Relaxed surfaces of GeY3N2 (C2/m)

Miller indices refer to the conventional cell with roughly a = 20.1 Å, b = 3.5 Å, c = 6.1 Å, beta = 95.8°. A slab's termination, or an adsorbate's site, needn't be the most stable one. Unless it was free, the lattice is the bulk crystal's, which may come from another functional.

A (201) slab (6 Ge, 12 N and 18 Y atoms), relaxed in r2SCAN:
36
Lattice="3.4779 0 0 1.739 12.2159 0 0 0 27.9173" pbc="T T F"
Ge 3.478 6.339 7.648
Y 1.739 8.913 7.675
N 3.478 10.575 7.785
Y 3.478 0.055 7.855
N 1.739 1.846 7.85
Y 3.478 3.335 7.867
Ge 3.478 7.69 9.849
N 3.478 0.019 10.207
N 3.478 3.564 10.182
Y 1.739 5.238 10.191
Y 3.478 10.601 10.165
Y 1.739 1.8 10.295
Y 3.478 0.175 12.702
N 1.739 1.876 12.713
Y 3.478 3.596 12.692
N 1.739 5.4 12.664
Y 3.478 6.958 12.768
Ge 3.478 9.888 12.936
Ge 3.478 11.291 14.981
Y 1.739 2.005 15.149
Y 1.739 5.367 15.225
N 3.478 7.087 15.205
Y 1.739 8.789 15.216
N 3.478 3.564 15.253
Y 3.478 7.163 17.623
Y 3.478 3.726 17.727
N 1.739 5.399 17.735
N 1.739 8.944 17.711
Y 3.478 10.578 17.752
Ge 1.739 1.274 18.068
Y 1.739 5.628 20.05
N 3.478 7.118 20.067
Y 1.739 8.908 20.062
N 3.478 10.605 20.133
Y 3.478 0.051 20.243
Ge 1.739 2.624 20.27

A (51-1) slab (10 Ge, 20 N and 30 Y atoms), relaxed in r2SCAN:
60
Lattice="7.0494 0 0 1.9763 12.2657 0 0 0 26.1321" pbc="T T F"
Ge 4.205 1.362 7.523
Ge 6.625 1.807 7.957
Y 1.172 4.446 7.964
Y 4.709 4.292 8.17
N 2.869 6.057 8.218
Y 4.642 11.092 8.176
Y 8.096 11.129 8.197
N 6.5 5.93 8.33
Y 4.578 7.782 8.299
Y 8.155 7.811 8.297
N 2.851 9.537 8.259
N 6.328 9.531 8.26
Ge 2.625 3.007 9.99
N 4.606 11.378 10.522
Y 0.91 0.723 10.573
Y 4.456 0.755 10.591
Y 2.826 6.077 10.62
Y 6.357 6.16 10.603
N 8.139 7.842 10.6
N 8.161 11.332 10.564
N 4.623 7.789 10.654
Y 2.836 9.591 10.654
Y 6.389 9.605 10.66
Ge 4.753 3.751 10.986
Ge 0.872 4.839 12.567
N 0.916 0.921 12.977
N 4.456 0.859 13.043
Y 2.746 2.588 13.03
Y 4.589 8.024 13.037
Y 6.264 2.51 13.095
Y 8.107 7.947 13.102
N 6.397 9.675 13.089
Y 4.66 11.422 13.062
Y 8.169 11.378 13.07
N 2.887 9.613 13.156
Ge 2.932 5.696 13.565
Ge 6.1 6.783 15.146
Y 0.968 0.943 15.478
Y 4.464 0.929 15.472
N 2.714 2.692 15.533
N 6.23 2.745 15.478
Y 4.496 4.374 15.529
Y 0.978 4.457 15.512
Y 6.397 9.779 15.541
Y 2.893 9.811 15.559
N 8.224 11.422 15.61
N 4.668 11.468 15.568
Ge 8.228 7.527 16.142
Y 2.698 2.723 17.835
Y 6.275 2.752 17.833
N 4.353 4.604 17.803
N 0.952 0.997 17.873
N 4.525 1.003 17.872
N 0.934 4.477 17.914
Y 4.734 11.671 17.935
Y 6.144 6.242 17.963
Y 8.187 11.707 17.956
Y 2.632 6.088 18.168
Ge 4.228 8.727 18.175
Ge 6.648 9.172 18.609

A (001) slab (4 Ge, 8 N and 12 Y atoms), relaxed in r2SCAN:
24
Lattice="3.4779 0 0 1.739 10.0292 0 0 0 27.9934" pbc="T T F"
Y 3.478 2.718 7.748
N 1.739 3.82 8.646
Ge 3.478 0.484 9.537
Y 3.478 5.395 9.625
N 1.739 6.791 10.408
Y 1.739 2.727 10.784
Y 3.478 8.36 10.946
N 3.478 4.218 11.628
Ge 3.478 0.608 12.087
Y 1.739 5.732 12.498
N 3.478 7.298 13.371
Y 3.478 3.071 13.83
Y 1.739 8.61 14.163
N 1.739 4.384 14.622
Y 3.478 5.949 15.495
Ge 3.478 1.044 15.906
N 1.739 7.464 16.366
Y 1.739 3.321 17.048
Y 3.478 8.955 17.21
N 3.478 4.89 17.585
Y 1.739 6.287 18.368
Ge 3.478 1.168 18.456
N 3.478 7.862 19.348
Y 1.739 8.963 20.245

A (11-1) slab (8 Ge, 16 N and 24 Y atoms), relaxed in r2SCAN:
48
Lattice="7.0494 0 0 -1.6414 10.0457 0 0 0 27.3084" pbc="T T F"
Y 4.542 5.3 7.804
N -0.991 6.543 8.718
N 2.978 6.546 8.685
Y 2.652 2.573 8.847
Y 6.204 2.327 9.031
Y 0.984 7.619 9.03
Ge 1.103 0.137 9.445
Y 4.497 8.041 9.421
N 4.495 3.849 9.709
N 0.952 3.649 9.903
Ge 3.892 0.233 10.004
Y -0.757 5.293 10.649
Y 2.758 5.347 10.678
Ge 6.301 0.426 11.293
N 1.006 6.842 11.392
N 4.538 6.857 11.549
Y 0.97 2.69 11.953
Y 4.463 2.685 11.972
Y -0.672 8.251 12.245
Y 2.794 8.308 12.326
N 2.777 4.147 12.827
N 6.301 4.063 12.874
Ge 2.543 0.532 13.096
Y 4.554 5.675 13.643
Y 1.04 5.657 13.665
Ge 4.692 0.754 14.212
N -0.707 7.269 14.435
N 2.817 7.186 14.481
Y 2.8 3.025 14.983
Y 6.266 3.081 15.064
Y 1.131 8.648 15.337
Y 4.624 8.642 15.355
N 1.055 4.475 15.76
N 4.588 4.491 15.916
Ge 0.934 0.861 16.015
Y 2.836 5.985 16.631
Y -0.698 6.04 16.66
Ge 3.343 1.053 17.305
N 4.642 7.683 17.405
N 1.099 7.483 17.6
Ge 6.133 1.149 17.863
Y 1.097 3.291 17.888
Y 4.61 3.713 18.279
Y -0.61 9.005 18.277
Y 2.942 8.759 18.461
N -0.464 4.789 18.59
N 2.616 4.787 18.624
Y 1.052 6.032 19.504
